Relaxed point defects in SnO2 (Pbcn)

Each is one defect in a periodic cell, named by the atoms that it adds and removes. Nearby atoms may have rearranged, and its site needn't be the most stable one. Unless it was free, the lattice is the bulk crystal's, which may come from another functional.

One interstitial K atom (KO64Sn32, charge +1), loosely relaxed in r2SCAN:
97
Lattice="9.4636 -5.7442 0 9.4636 5.7442 0 0 -5.7442 10.476" pbc="T T T"
O 5.999 -3.471 0.434
O 10.722 -3.458 0.425
O 1.084 -0.613 0.405
O 5.837 -0.573 0.389
O 10.557 -0.601 0.418
O 15.295 -0.583 0.423
O 5.999 2.295 0.449
O 10.75 2.279 0.405
Sn 9.466 -4.786 1.298
Sn 2.367 -1.89 1.306
Sn 7.099 -1.878 1.281
Sn 11.832 -1.904 1.306
Sn 16.563 -1.878 1.333
Sn 4.731 0.958 1.316
Sn 9.467 0.97 1.277
Sn 14.193 0.97 1.334
O 12.939 -3.458 2.189
O 8.198 -3.45 2.167
O 3.651 -0.614 2.209
O 8.369 -0.584 2.191
O 13.107 -0.602 2.195
O 17.826 -0.573 2.225
O 8.198 2.273 2.18
O 12.91 2.279 2.208
O 10.61 -5.153 2.97
O 10.733 -2.258 3.016
O 15.479 -2.273 3.029
O 1.25 -2.244 3.013
O 5.999 -2.239 2.988
O 5.82 0.593 3.021
O 10.543 0.622 3.005
O 5.822 -5.135 3.076
Sn 9.476 -6.666 3.917
Sn 7.107 -3.756 3.857
Sn 11.848 -3.836 3.876
Sn 4.715 -0.974 3.93
Sn 14.169 -0.998 3.897
Sn 9.471 -0.943 3.906
Sn 7.115 1.884 3.875
Sn 11.778 1.95 3.896
O 8.565 -4.982 4.737
O 13.106 -5.138 4.809
O 3.426 -2.276 4.832
O 12.896 -2.286 4.786
O 8.16 -2.23 4.817
O 17.624 -2.229 4.797
O 8.394 0.618 4.818
O 13.01 0.579 4.764
O 10.661 -6.321 5.585
O 15.487 -3.6 5.609
O 5.86 -3.419 5.575
O 10.792 -3.439 5.604
O 5.811 -0.628 5.642
O 10.557 -0.634 5.641
O 1.259 -3.489 5.658
O 15.02 -0.875 5.73
Sn 4.452 -4.773 6.505
Sn 14.175 -4.833 6.539
Sn 16.562 -2.155 6.544
Sn 7.1 -1.892 6.546
Sn 11.859 -1.924 6.529
Sn 11.803 -7.669 6.564
K 7.098 -5.171 6.552
Sn 9.747 -4.775 6.586
Sn 9.488 0.91 6.552
O 8.645 -6.621 7.359
O 13.106 -6.377 7.449
O 12.939 -3.488 7.432
O 8.388 -0.627 7.448
O 17.637 -3.6 7.48
O 3.407 -3.438 7.486
O 8.338 -3.417 7.516
O 13.002 -0.575 7.504
O 6.039 -7.97 8.293
O 10.766 -8.03 8.306
O 10.651 -5.165 8.327
O 1.092 -5.136 8.283
O 15.267 -5.125 8.273
O 10.773 -2.274 8.26
O 6.04 -2.228 8.274
O 5.628 -4.976 8.359
Sn 4.721 -6.664 9.173
Sn 9.493 -6.741 9.195
Sn 14.191 -6.686 9.185
Sn 16.546 -3.859 9.215
Sn 2.351 -3.836 9.215
Sn 7.091 -3.752 9.237
Sn 11.883 -3.793 9.194
Sn 9.483 -0.972 9.161
O 8.373 -5.135 10.013
O 8.184 -8.017 10.062
O 12.931 -8.002 10.075
O 3.584 -5.155 10.124
O 17.84 -5.151 10.07
O 13.117 -5.122 10.085
O 8.201 -2.237 10.104
O 12.95 -2.244 10.077

One interstitial Ni atom (NiO64Sn32, charge +2, atomic moments summing to 1.9 μB), loosely relaxed in r2SCAN:
97
Lattice="9.4636 -5.7442 0 9.4636 5.7442 0 0 -5.7442 10.476" pbc="T T T"
O 6.002 -3.47 0.43
O 10.729 -3.464 0.438
O 1.108 -0.592 0.424
O 5.838 -0.577 0.379
O 10.54 -0.6 0.405
O 15.297 -0.591 0.411
O 5.992 2.296 0.429
O 10.741 2.275 0.407
Sn 9.47 -4.784 1.322
Sn 2.367 -1.915 1.308
Sn 7.096 -1.885 1.289
Sn 11.831 -1.881 1.307
Sn 16.565 -1.887 1.325
Sn 4.725 0.961 1.293
Sn 9.465 0.964 1.294
Sn 14.194 0.963 1.319
O 12.93 -3.463 2.178
O 8.203 -3.448 2.186
O 3.626 -0.593 2.191
O 8.365 -0.592 2.204
O 13.122 -0.601 2.211
O 17.823 -0.578 2.237
O 8.194 2.274 2.186
O 12.919 2.275 2.209
O 15.492 -2.255 3.044
O 1.277 -2.23 3.039
O 5.997 -2.241 3.016
O 10.759 -2.238 3.03
O 5.806 0.606 3.014
O 10.543 0.623 3.02
O 5.828 -5.118 3.055
O 10.509 -5.094 3.079
Sn 9.446 -6.698 3.934
Sn 7.107 -3.772 3.862
Sn 11.872 -3.807 3.885
Sn 14.215 -0.959 3.919
Sn 4.701 -0.95 3.911
Sn 9.469 -0.949 3.918
Sn 7.11 1.884 3.888
Sn 11.801 1.936 3.905
O 13.084 -5.143 4.821
O 3.483 -2.301 4.849
O 8.168 -2.255 4.829
O 12.959 -2.258 4.831
O 17.653 -2.282 4.82
O 8.372 0.596 4.833
O 13.067 0.588 4.788
O 8.339 -5.091 4.917
O 10.581 -6.361 5.626
O 15.466 -3.56 5.616
O 10.769 -3.435 5.589
O 5.789 -0.656 5.642
O 10.57 -0.622 5.641
O 5.822 -6.403 5.72
O 6.031 -3.608 5.697
O 1.292 -3.502 5.662
Sn 7.098 -7.85 6.546
Ni 7.098 -5.074 6.546
Sn 4.494 -4.773 6.534
Sn 14.176 -4.824 6.545
Sn 7.098 -1.882 6.547
Sn 11.841 -1.925 6.539
Sn 9.486 0.919 6.547
Sn 11.821 -7.668 6.554
Sn 9.703 -4.773 6.558
O 8.375 -6.402 7.371
O 8.165 -3.607 7.394
O 12.905 -3.502 7.43
O 8.41 -0.656 7.449
O 13.093 -6.366 7.451
O 17.658 -3.561 7.476
O 3.427 -3.435 7.501
O 13.081 -0.618 7.464
O 5.857 -5.091 8.175
O 10.714 -2.3 8.243
O 6.008 -8.027 8.272
O 10.702 -8.003 8.262
O 10.592 -5.155 8.305
O 1.112 -5.143 8.273
O 15.287 -5.148 8.259
O 6.029 -2.255 8.264
Sn 4.751 -6.698 9.157
Sn 9.446 -6.703 9.172
Sn 14.193 -6.693 9.175
Sn 16.55 -3.862 9.205
Sn 2.326 -3.807 9.208
Sn 7.089 -3.772 9.23
Sn 11.86 -3.807 9.187
Sn 9.495 -0.95 9.182
O 8.169 -8 10.048
O 3.687 -5.096 10.013
O 8.366 -5.12 10.037
O 12.903 -7.982 10.062
O 13.116 -5.121 10.072
O 17.853 -5.139 10.079
O 8.201 -2.242 10.075
O 12.921 -2.23 10.054

One interstitial Ni atom (NiO64Sn32, charge +4), loosely relaxed in r2SCAN:
97
Lattice="9.4636 -5.7442 0 9.4636 5.7442 0 0 -5.7442 10.476" pbc="T T T"
O 5.857 -0.546 0.338
O 6.007 -3.44 0.418
O 10.734 -3.444 0.444
O 1.132 -0.564 0.436
O 10.545 -0.57 0.404
O 15.311 -0.565 0.396
O 5.99 2.329 0.426
O 10.738 2.293 0.399
Sn 9.484 -4.766 1.333
Sn 2.372 -1.913 1.301
Sn 7.103 -1.854 1.272
Sn 11.837 -1.851 1.299
Sn 16.569 -1.854 1.325
Sn 4.724 0.979 1.266
Sn 9.469 0.987 1.299
Sn 14.202 0.986 1.299
O 8.218 -3.414 2.172
O 12.936 -3.445 2.155
O 3.616 -0.566 2.163
O 8.363 -0.566 2.203
O 13.129 -0.571 2.196
O 8.201 2.304 2.181
O 12.934 2.292 2.201
O 8.352 -6.292 2.26
O 1.307 -2.223 3.038
O 5.991 -2.216 3.004
O 10.777 -2.214 3.027
O 5.797 0.618 2.991
O 10.545 0.639 3.02
O 5.835 -5.095 3.055
O 10.446 -5.055 3.145
O 15.508 -2.231 3.052
Sn 7.107 -3.731 3.815
Sn 9.455 -6.741 3.915
Sn 11.894 -3.781 3.861
Sn 4.681 -0.928 3.884
Sn 9.474 -0.936 3.912
Sn 14.22 -0.94 3.884
Sn 7.113 1.874 3.867
Sn 11.818 1.937 3.891
O 13.06 -5.141 4.816
O 17.662 -2.292 4.819
O 8.15 -2.247 4.835
O 13 -2.234 4.839
O 8.366 0.592 4.844
O 13.092 0.584 4.778
O 3.528 -2.322 4.861
O 8.25 -5.051 5.028
O 10.774 -3.392 5.55
O 10.548 -6.376 5.621
O 15.452 -3.553 5.591
O 5.764 -0.653 5.622
O 10.587 -0.606 5.629
O 1.328 -3.5 5.658
O 5.938 -6.313 5.776
O 6.087 -3.712 5.753
Sn 11.83 -7.653 6.544
Ni 7.104 -5.047 6.538
Sn 14.162 -4.812 6.537
Sn 4.418 -4.747 6.542
Sn 9.788 -4.75 6.535
Sn 16.567 -2.154 6.537
Sn 11.844 -1.91 6.532
Sn 7.104 -1.796 6.538
Sn 9.511 0.931 6.539
O 8.271 -6.313 7.301
O 8.122 -3.709 7.32
O 13.086 -6.347 7.447
O 12.884 -3.497 7.42
O 17.683 -3.554 7.483
O 3.437 -3.388 7.529
O 8.446 -0.653 7.453
O 13.125 -0.631 7.454
O 5.96 -5.047 8.043
O 10.672 -7.978 8.237
O 15.305 -5.15 8.232
O 10.684 -2.319 8.218
O 6.059 -2.246 8.241
O 6.012 -8.035 8.258
O 10.58 -5.16 8.299
O 1.148 -5.14 8.262
Sn 4.752 -6.742 9.16
Sn 9.453 -6.684 9.193
Sn 14.199 -6.68 9.165
Sn 16.559 -3.87 9.209
Sn 2.316 -3.78 9.217
Sn 11.854 -3.807 9.186
Sn 9.527 -0.928 9.194
Sn 7.101 -3.73 9.26
O 3.762 -5.056 9.931
O 8.165 -7.976 10.023
O 8.372 -5.096 10.02
O 12.903 -2.224 10.041
O 12.897 -7.958 10.05
O 13.125 -5.106 10.056
O 17.874 -5.126 10.085
O 8.218 -2.217 10.072

One interstitial Ni atom (NiO64Sn32), loosely relaxed in r2SCAN:
97
Lattice="9.4636 -5.7442 0 9.4636 5.7442 0 0 -5.7442 10.476" pbc="T T T"
O 6.002 -3.472 0.426
O 10.721 -3.45 0.434
O 1.106 -0.605 0.414
O 5.823 -0.592 0.415
O 10.542 -0.593 0.401
O 15.296 -0.592 0.407
O 5.977 2.295 0.445
O 10.735 2.271 0.407
Sn 9.479 -4.786 1.308
Sn 2.367 -1.918 1.308
Sn 7.098 -1.894 1.299
Sn 11.829 -1.876 1.308
Sn 16.562 -1.894 1.317
Sn 4.717 0.957 1.308
Sn 9.462 0.962 1.3
Sn 14.198 0.962 1.317
O 8.219 -3.449 2.171
O 12.94 -3.449 2.181
O 3.628 -0.605 2.202
O 8.365 -0.593 2.207
O 13.118 -0.593 2.214
O 17.838 -0.593 2.199
O 8.195 2.274 2.19
O 12.926 2.272 2.21
O 5.84 -5.124 3.045
O 10.569 -5.121 3.027
O 1.285 -2.258 3.032
O 6.008 -2.254 3.028
O 15.493 -2.252 3.046
O 10.759 -2.24 3.031
O 5.811 0.607 3.025
O 10.552 0.619 3.022
Sn 9.468 -6.708 3.903
Sn 7.138 -3.794 3.859
Sn 11.875 -3.809 3.88
Sn 4.712 -0.958 3.913
Sn 9.47 -0.949 3.919
Sn 14.221 -0.948 3.923
Sn 7.112 1.893 3.898
Sn 11.819 1.923 3.915
O 8.436 -5.106 4.789
O 13.088 -5.143 4.819
O 3.489 -2.3 4.85
O 8.181 -2.256 4.832
O 12.968 -2.256 4.832
O 17.664 -2.28 4.822
O 8.372 0.597 4.835
O 13.087 0.591 4.815
O 10.593 -6.371 5.619
O 15.462 -3.538 5.621
O 10.774 -3.437 5.584
O 5.794 -0.638 5.641
O 10.572 -0.615 5.639
O 5.866 -6.363 5.713
O 6.036 -3.584 5.683
O 1.295 -3.502 5.66
Sn 7.102 -7.819 6.548
Ni 7.092 -5.013 6.542
Sn 9.664 -4.784 6.515
Sn 14.176 -4.812 6.543
Sn 7.096 -1.87 6.544
Sn 11.836 -1.926 6.537
Sn 9.487 0.928 6.547
Sn 11.825 -7.671 6.556
Sn 4.533 -4.779 6.577
O 8.335 -6.364 7.382
O 13.09 -6.358 7.449
O 8.153 -3.597 7.4
O 12.904 -3.498 7.433
O 8.406 -0.645 7.448
O 17.662 -3.543 7.47
O 3.424 -3.434 7.508
O 13.07 -0.625 7.47
O 10.707 -2.301 8.242
O 5.997 -8.026 8.271
O 10.694 -8.002 8.261
O 10.575 -5.152 8.279
O 1.108 -5.145 8.273
O 5.761 -5.105 8.307
O 15.288 -5.147 8.257
O 6.017 -2.257 8.26
Sn 4.73 -6.707 9.187
Sn 9.438 -6.694 9.168
Sn 14.19 -6.692 9.171
Sn 16.549 -3.852 9.195
Sn 2.322 -3.81 9.211
Sn 7.059 -3.795 9.233
Sn 11.841 -3.82 9.178
Sn 9.486 -0.957 9.179
O 8.167 -7.998 10.048
O 8.356 -5.124 10.049
O 12.902 -7.984 10.062
O 3.626 -5.121 10.066
O 13.108 -5.125 10.071
O 17.848 -5.139 10.069
O 8.19 -2.255 10.063
O 12.913 -2.257 10.061

One interstitial Ni atom (NiO64Sn32, charge +3, atomic moments summing to 1 μB), loosely relaxed in r2SCAN:
97
Lattice="9.4636 -5.7442 0 9.4636 5.7442 0 0 -5.7442 10.476" pbc="T T T"
O 6.004 -3.462 0.432
O 10.723 -3.449 0.447
O 1.114 -0.591 0.428
O 5.84 -0.569 0.379
O 10.538 -0.585 0.403
O 15.3 -0.582 0.406
O 5.974 2.311 0.444
O 10.734 2.279 0.405
Sn 9.482 -4.783 1.324
Sn 2.367 -1.92 1.307
Sn 7.099 -1.876 1.288
Sn 11.831 -1.863 1.307
Sn 16.562 -1.876 1.325
Sn 4.712 0.961 1.291
Sn 9.465 0.97 1.3
Sn 14.195 0.97 1.313
O 8.221 -3.433 2.172
O 12.936 -3.449 2.17
O 3.62 -0.592 2.188
O 8.363 -0.584 2.209
O 13.124 -0.585 2.212
O 17.822 -0.571 2.236
O 8.192 2.282 2.183
O 12.926 2.279 2.211
O 1.291 -2.235 3.044
O 6.005 -2.244 3.027
O 10.77 -2.227 3.034
O 5.798 0.607 3.011
O 10.543 0.627 3.025
O 5.835 -5.111 3.06
O 10.507 -5.091 3.089
O 15.504 -2.239 3.059
Sn 7.136 -3.773 3.834
Sn 9.447 -6.715 3.921
Sn 11.888 -3.799 3.869
Sn 4.692 -0.951 3.901
Sn 9.47 -0.948 3.919
Sn 14.22 -0.946 3.909
Sn 7.111 1.876 3.88
Sn 11.812 1.929 3.905
O 13.073 -5.149 4.821
O 8.16 -2.261 4.843
O 17.659 -2.295 4.824
O 12.988 -2.247 4.843
O 8.365 0.586 4.845
O 13.091 0.584 4.802
O 8.35 -5.086 4.914
O 3.514 -2.326 4.867
O 10.573 -6.388 5.621
O 15.454 -3.562 5.607
O 10.774 -3.42 5.563
O 5.771 -0.668 5.638
O 10.577 -0.621 5.637
O 1.313 -3.513 5.666
O 5.908 -6.336 5.771
O 6.084 -3.705 5.751
Sn 7.099 -7.888 6.546
Ni 7.097 -5.058 6.546
Sn 9.747 -4.779 6.519
Sn 14.164 -4.826 6.545
Sn 11.836 -1.929 6.537
Sn 7.097 -1.842 6.546
Sn 9.498 0.916 6.547
Sn 11.825 -7.672 6.556
Sn 4.449 -4.776 6.573
O 8.293 -6.34 7.323
O 8.108 -3.709 7.338
O 12.884 -3.513 7.426
O 13.086 -6.364 7.453
O 17.67 -3.564 7.484
O 3.422 -3.418 7.53
O 8.427 -0.67 7.452
O 13.089 -0.644 7.468
O 15.295 -5.157 8.248
O 5.845 -5.084 8.178
O 6.036 -2.261 8.25
O 10.683 -2.326 8.227
O 6.003 -8.039 8.269
O 10.673 -7.992 8.251
O 10.569 -5.159 8.291
O 1.123 -5.149 8.273
Sn 4.751 -6.715 9.17
Sn 9.44 -6.689 9.183
Sn 14.19 -6.691 9.173
Sn 16.549 -3.869 9.212
Sn 2.31 -3.799 9.225
Sn 11.848 -3.815 9.188
Sn 9.505 -0.952 9.191
Sn 7.059 -3.773 9.259
O 8.159 -7.985 10.033
O 3.689 -5.093 10.003
O 8.36 -5.111 10.032
O 12.908 -2.235 10.048
O 12.892 -7.972 10.059
O 13.115 -5.117 10.067
O 17.86 -5.139 10.081
O 8.192 -2.245 10.064

One interstitial C atom (CO64Sn32, charge +2), loosely relaxed in r2SCAN:
97
Lattice="9.4636 -5.7442 0 9.4636 5.7442 0 0 -5.7442 10.476" pbc="T T T"
O 10.749 -3.489 0.406
O 1.102 -0.599 0.401
O 5.849 -0.64 0.447
O 10.556 -0.579 0.415
O 15.241 -0.591 0.405
O 10.723 2.302 0.369
O 6.008 -3.482 0.46
O 5.99 2.279 0.49
Sn 11.846 -1.891 1.246
Sn 9.48 -4.788 1.311
Sn 2.374 -1.907 1.284
Sn 16.543 -1.863 1.329
Sn 4.76 0.916 1.308
Sn 9.459 1.009 1.274
Sn 14.13 0.967 1.268
Sn 7.136 -1.929 1.356
O 13.008 -3.436 2.119
O 3.64 -0.598 2.227
O 8.425 -0.602 2.224
O 13.08 -0.592 2.195
O 17.851 -0.59 2.212
O 8.198 2.288 2.204
O 12.962 2.324 2.215
O 8.216 -3.487 2.276
O 1.312 -2.213 3.034
O 10.812 -2.231 2.97
O 5.822 0.597 3.049
O 15.234 0.582 2.967
O 10.622 0.719 2.968
O 10.532 -5.063 3.089
O 15.499 -2.238 3.059
O 6.144 -2.222 3.156
Sn 11.983 -3.823 3.773
Sn 9.648 -0.822 3.843
Sn 9.456 -6.722 3.933
Sn 7.027 -3.957 3.873
Sn 4.742 -0.958 3.941
Sn 14.194 -0.942 3.911
Sn 7.121 1.896 3.907
Sn 11.875 1.984 3.945
O 8.2 -5.294 4.796
O 13.083 -5.134 4.824
O 12.959 -2.256 4.814
O 8.392 0.54 4.802
O 13.146 0.652 4.833
O 17.663 -2.322 4.857
O 3.472 -2.228 4.87
O 8.669 -2.448 4.965
O 10.762 -3.165 5.37
C 9.507 -3.29 5.535
O 1.258 -3.458 5.635
O 6.098 -3.467 5.642
O 15.442 -3.539 5.61
O 10.632 -0.54 5.629
O 5.789 -6.373 5.676
O 10.466 -6.315 5.697
O 5.838 -0.633 5.668
Sn 7.02 -7.76 6.535
Sn 9.453 0.96 6.541
Sn 11.777 -7.641 6.565
Sn 4.764 -4.755 6.572
Sn 14.171 -4.795 6.551
Sn 11.951 -1.768 6.56
Sn 9.149 -4.988 6.69
Sn 6.967 -1.914 6.727
O 12.82 -3.492 7.347
O 13.063 -6.331 7.433
O 17.597 -3.55 7.446
O 3.437 -3.477 7.424
O 8.385 -0.673 7.407
O 3.677 -6.279 7.503
O 8.236 -6.505 7.568
O 8.025 -3.502 7.587
O 10.705 -2.25 8.16
O 5.942 -8.077 8.272
O 10.705 -8.033 8.278
O 1.078 -5.156 8.254
O 10.453 -5.152 8.271
O 15.27 -5.159 8.261
O 5.822 -5.14 8.304
O 5.877 -2.29 8.358
Sn 11.759 -3.806 9.101
Sn 9.456 -6.757 9.237
Sn 4.765 -6.711 9.2
Sn 14.124 -6.661 9.177
Sn 2.37 -3.862 9.153
Sn 16.538 -3.852 9.198
Sn 9.455 -0.965 9.169
Sn 7.029 -3.839 9.288
O 12.889 -8.002 10.023
O 13.044 -5.094 10.025
O 12.891 -2.256 10.016
O 8.183 -8.051 10.11
O 8.342 -5.163 10.095
O 3.661 -5.144 10.076
O 17.83 -5.146 10.075
O 8.158 -2.24 10.088

One interstitial C atom (CO64Sn32, charge +4), loosely relaxed in r2SCAN:
97
Lattice="9.4636 -5.7442 0 9.4636 5.7442 0 0 -5.7442 10.476" pbc="T T T"
O 10.729 -3.471 0.407
O 1.081 -0.592 0.421
O 5.875 -0.591 0.449
O 10.547 -0.585 0.431
O 15.257 -0.594 0.394
O 10.719 2.299 0.368
O 6.003 -3.486 0.459
O 5.939 2.307 0.511
Sn 9.455 -4.765 1.313
Sn 2.37 -1.913 1.27
Sn 11.834 -1.899 1.273
Sn 16.524 -1.866 1.339
Sn 4.714 0.939 1.332
Sn 9.451 1.02 1.268
Sn 14.151 0.955 1.288
Sn 7.107 -1.932 1.376
O 12.939 -3.444 2.168
O 3.621 -0.602 2.195
O 8.399 -0.576 2.209
O 13.074 -0.604 2.212
O 17.81 -0.576 2.208
O 8.179 2.299 2.195
O 12.968 2.313 2.197
O 8.203 -3.482 2.308
O 10.628 0.715 2.949
O 1.319 -2.252 3.011
O 10.744 -2.245 3.025
O 5.795 0.61 3.043
O 15.233 0.557 3.011
O 10.524 -5.109 3.059
O 15.457 -2.255 3.061
O 6.12 -2.232 3.174
Sn 11.866 -3.818 3.814
Sn 9.62 -0.772 3.825
Sn 9.455 -6.766 3.863
Sn 7.023 -3.973 3.904
Sn 14.15 -0.985 3.938
Sn 4.69 -0.947 3.891
Sn 7.092 1.907 3.912
Sn 11.9 1.957 3.917
O 13.011 -5.119 4.822
O 17.658 -2.288 4.844
O 8.391 0.586 4.808
O 8.394 -5.177 4.865
O 3.542 -2.295 4.855
O 12.814 -2.279 4.866
O 13.13 0.608 4.855
O 8.48 -2.202 5.016
O 10.641 -6.478 5.567
O 5.839 -6.351 5.638
O 1.317 -3.526 5.638
O 15.407 -3.488 5.61
O 10.348 -3.395 5.632
O 5.785 -0.503 5.571
O 6.154 -3.434 5.708
O 10.568 -0.615 5.654
C 9.158 -2.92 5.851
Sn 7.031 -7.749 6.54
Sn 14.121 -4.753 6.53
Sn 9.456 0.975 6.549
Sn 11.888 -7.764 6.565
Sn 9.502 -5.26 6.6
Sn 4.803 -4.776 6.552
Sn 11.915 -1.748 6.634
Sn 6.843 -1.701 6.665
O 8.547 -3.316 6.914
O 13.126 -6.393 7.409
O 12.765 -3.504 7.35
O 17.597 -3.543 7.45
O 8.363 -0.662 7.428
O 8.304 -6.497 7.546
O 3.745 -6.302 7.503
O 3.514 -3.517 7.475
O 1.093 -5.171 8.247
O 15.283 -5.2 8.211
O 10.711 -2.241 8.231
O 5.951 -8.073 8.271
O 10.731 -8.056 8.255
O 10.539 -5.205 8.287
O 5.939 -5.141 8.254
O 5.991 -2.337 8.332
Sn 11.791 -3.806 9.144
Sn 4.795 -6.711 9.224
Sn 14.136 -6.682 9.183
Sn 2.367 -3.873 9.176
Sn 16.519 -3.864 9.194
Sn 9.452 -0.945 9.195
Sn 9.469 -6.813 9.261
Sn 6.98 -3.863 9.365
O 12.896 -8.01 10.037
O 8.39 -5.121 10.018
O 13.075 -5.106 10.028
O 8.146 -2.288 10.033
O 12.911 -2.252 10.023
O 8.164 -8.057 10.123
O 3.692 -5.131 10.058
O 17.817 -5.149 10.078

One interstitial C atom (CO64Sn32), loosely relaxed in r2SCAN:
97
Lattice="9.4636 -5.7442 0 9.4636 5.7442 0 0 -5.7442 10.476" pbc="T T T"
O 5.991 -3.464 0.41
O 10.745 -3.43 0.371
O 1.084 -0.625 0.417
O 5.815 -0.588 0.389
O 10.543 -0.582 0.385
O 15.287 -0.617 0.413
O 10.727 2.234 0.384
O 6.018 2.259 0.383
Sn 9.411 -4.736 1.266
Sn 2.339 -1.962 1.3
Sn 7.068 -1.882 1.31
Sn 11.842 -1.863 1.264
Sn 16.547 -1.942 1.307
Sn 4.722 0.971 1.27
Sn 9.45 0.967 1.323
Sn 14.193 0.968 1.284
O 13.085 -3.32 2.141
O 3.648 -0.629 2.147
O 8.148 -3.43 2.186
O 17.848 -0.661 2.216
O 8.351 -0.592 2.208
O 13.119 -0.56 2.21
O 8.142 2.24 2.243
O 12.93 2.263 2.204
C 10.806 -4.832 2.902
O 10.621 3.26 2.946
O 5.859 -5.097 2.994
O 5.995 -2.226 3.046
O 10.813 -2.114 3.023
O 5.779 0.608 3.007
O 10.543 0.593 3.027
O 15.509 -2.222 3.079
O 10.971 -5.901 3.482
Sn 7.11 -3.799 3.916
Sn 4.688 -0.938 3.92
Sn 9.459 -0.936 3.924
Sn 14.257 -0.866 3.913
Sn 11.823 1.886 3.917
Sn 9.317 -6.977 3.951
Sn 12.058 -3.565 3.958
Sn 7.023 1.86 3.954
O 8.467 -5.13 4.691
O 13.152 -5.073 4.838
O 8.215 -2.27 4.824
O 3.382 -2.222 4.789
O 8.338 0.585 4.84
O 13.148 0.659 4.821
O 17.58 -2.405 4.925
O 13.015 -2.117 4.92
O 5.875 -6.308 5.649
O 1.264 -3.519 5.641
O 6.012 -3.48 5.635
O 5.814 -0.621 5.641
O 10.377 -6.515 5.732
O 10.789 -3.467 5.657
O 15.424 -3.493 5.682
O 10.547 -0.602 5.659
Sn 11.8 -7.674 6.544
Sn 9.47 -4.81 6.484
Sn 7.105 -1.917 6.531
Sn 7.037 -7.672 6.603
Sn 4.741 -4.774 6.561
Sn 14.182 -4.809 6.577
Sn 11.797 -1.892 6.601
Sn 9.437 0.953 6.556
O 13.094 -6.371 7.439
O 3.442 -3.479 7.429
O 8.19 -3.503 7.401
O 13.103 -0.597 7.447
O 8.301 -6.328 7.457
O 12.911 -3.478 7.457
O 17.624 -3.489 7.469
O 8.369 -0.621 7.455
O 10.539 -5.137 8.231
O 6.016 -2.266 8.249
O 5.958 -8.012 8.297
O 10.712 -8.005 8.262
O 1.074 -5.132 8.274
O 5.799 -5.123 8.283
O 15.288 -5.138 8.282
O 10.722 -2.261 8.295
Sn 9.441 -6.68 9.148
Sn 7.114 -3.829 9.139
Sn 4.694 -6.69 9.178
Sn 14.211 -6.707 9.156
Sn 11.815 -3.853 9.153
Sn 2.348 -3.806 9.151
Sn 16.542 -3.812 9.182
Sn 9.458 -0.952 9.183
O 12.922 -7.985 10.024
O 13.104 -5.143 10.05
O 8.168 -7.986 10.064
O 3.612 -5.118 10.052
O 8.368 -5.119 10.067
O 17.81 -5.131 10.065
O 8.184 -2.262 10.062
O 12.902 -2.275 10.057

One interstitial C atom (CO64Sn32, charge +1, atomic moments summing to 0.8 μB), loosely relaxed in r2SCAN:
97
Lattice="9.4636 -5.7442 0 9.4636 5.7442 0 0 -5.7442 10.476" pbc="T T T"
O 5.999 -3.478 0.42
O 10.722 -3.449 0.381
O 1.063 -0.609 0.419
O 5.825 -0.595 0.387
O 10.536 -0.598 0.394
O 15.287 -0.623 0.416
O 10.723 2.236 0.386
O 6.01 2.256 0.4
Sn 9.349 -4.741 1.177
Sn 2.343 -1.967 1.284
Sn 7.079 -1.89 1.302
Sn 11.831 -1.875 1.277
Sn 16.548 -1.94 1.316
Sn 4.731 0.951 1.278
Sn 9.443 0.961 1.318
Sn 14.188 0.956 1.289
O 3.667 -0.66 2.141
O 8.191 -3.442 2.188
O 12.979 -3.426 2.178
O 8.362 -0.604 2.211
O 13.129 -0.596 2.216
O 17.878 -0.635 2.22
O 12.913 2.249 2.202
O 8.153 2.252 2.251
C 10.778 -4.816 2.841
O 5.876 -5.101 2.988
O 6.013 -2.241 3.035
O 5.784 0.6 3.011
O 10.541 0.607 3.028
O 10.639 3.335 2.971
O 15.481 -2.237 3.068
O 10.836 -2.131 3.068
O 11.061 -5.822 3.401
Sn 7.12 -3.798 3.916
Sn 4.705 -0.953 3.914
Sn 9.458 -0.924 3.938
Sn 14.271 -0.848 3.925
Sn 11.822 1.898 3.924
Sn 9.321 -6.96 3.976
Sn 12.075 -3.52 4.029
Sn 7.022 1.863 3.955
O 8.507 -5.114 4.676
O 13.133 -5.061 4.821
O 8.218 -2.268 4.824
O 3.388 -2.215 4.792
O 8.339 0.594 4.844
O 13.156 0.675 4.821
O 17.562 -2.384 4.916
O 13.041 -2.085 4.964
O 1.248 -3.496 5.637
O 6.019 -3.476 5.629
O 10.793 -3.455 5.65
O 5.802 -0.62 5.638
O 10.435 -6.466 5.675
O 5.892 -6.287 5.651
O 15.418 -3.493 5.679
O 10.554 -0.586 5.665
Sn 11.803 -7.674 6.548
Sn 9.472 -4.802 6.496
Sn 7.098 -1.916 6.529
Sn 7.028 -7.671 6.603
Sn 4.747 -4.761 6.566
Sn 14.174 -4.811 6.575
Sn 11.8 -1.863 6.628
Sn 9.433 0.962 6.562
O 13.086 -6.37 7.444
O 8.328 -6.345 7.433
O 3.442 -3.476 7.436
O 8.19 -3.502 7.406
O 8.368 -0.626 7.44
O 12.902 -3.478 7.451
O 17.612 -3.487 7.465
O 13.104 -0.575 7.46
O 10.54 -5.146 8.231
O 5.947 -8.006 8.293
O 10.713 -8.011 8.263
O 1.066 -5.138 8.281
O 5.807 -5.124 8.284
O 15.269 -5.148 8.277
O 6.013 -2.27 8.252
O 10.716 -2.277 8.295
Sn 9.438 -6.692 9.147
Sn 7.108 -3.829 9.149
Sn 4.696 -6.683 9.182
Sn 14.202 -6.72 9.163
Sn 11.818 -3.865 9.153
Sn 2.349 -3.817 9.153
Sn 16.507 -3.812 9.162
Sn 9.446 -0.975 9.162
O 17.761 -5.164 10.015
O 12.899 -2.277 10.047
O 8.173 -8.014 10.06
O 12.919 -8.007 10.052
O 13.098 -5.157 10.058
O 3.609 -5.125 10.067
O 8.364 -5.131 10.065
O 8.184 -2.272 10.073
